Relaxed point defects in VLi3Cd28Se32 (P-42m)

Each is one defect in a periodic cell, named by the atoms that it adds and removes. Nearby atoms may have rearranged, and its site needn't be the most stable one. Unless it was free, the lattice is the bulk crystal's, which may come from another functional.

One interstitial Ag atom (AgCd28Li3Se32V, net moment 1 μB), relaxed in r2SCAN with the lattice free:
65
Lattice="12.2136 0 -0.0088 0 12.2255 0 12.2048 12.2255 12.2067" pbc="T T T"
Cd 9.106 3.12 0.107
Cd 3.264 8.981 0.188
Se 1.387 1.407 1.373
Se 7.557 1.474 1.419
Se 4.612 4.599 1.444
Se 10.74 4.657 1.437
Se 4.64 10.77 1.444
Se 10.855 10.954 1.432
Se 13.714 7.529 1.511
Se 7.585 7.588 1.49
Cd 6.106 3.058 2.957
Cd 12.13 3.103 2.969
Cd 9.151 6.086 2.971
Cd 6.11 9.189 2.96
Cd 3.092 12.178 2.983
Cd 3.154 5.994 3.077
Cd 12.334 9.098 3.131
Cd 9.012 12.404 3.096
Se 4.562 13.754 4.535
Se 13.714 16.775 4.547
Se 7.625 4.577 4.555
Se 10.67 7.646 4.553
Se 4.593 7.655 4.554
Se 7.635 10.701 4.555
Se 13.763 10.735 4.577
Se 10.704 13.769 4.565
Cd 6.106 6.109 6.099
Cd 12.212 6.114 6.095
Cd 9.135 9.159 6.097
Cd 15.29 9.159 6.093
Cd 6.106 12.245 6.099
Cd 12.212 12.238 6.095
Cd 9.138 15.292 6.101
Cd 15.286 15.292 6.089
Se 19.831 7.655 7.636
Se 10.662 10.735 7.613
Se 16.789 10.701 7.635
Se 13.721 13.769 7.625
Se 10.711 16.775 7.642
Se 16.799 16.803 7.635
Se 13.754 19.872 7.636
Se 19.863 13.754 7.655
Cd 12.091 9.098 9.058
Cd 15.412 12.404 9.093
Cd 21.271 18.22 9.113
Cd 21.333 12.178 9.207
Cd 12.294 15.328 9.221
Cd 18.318 15.283 9.232
Cd 15.273 18.311 9.218
Cd 18.315 21.415 9.23
Se 19.785 10.77 10.746
Se 19.813 16.825 10.746
Se 10.71 19.754 10.679
Se 16.84 19.814 10.7
Se 13.57 10.954 10.758
Se 10.825 13.633 10.826
Se 16.868 13.7 10.771
Se 13.684 16.883 10.753
Cd 21.16 21.207 12.002
Cd 15.319 15.345 12.083
V 12.208 12.256 12.203
Li 12.208 18.277 12.203
Li 18.315 18.326 12.198
Ag 12.208 21.375 12.203
Li 18.315 24.435 12.198
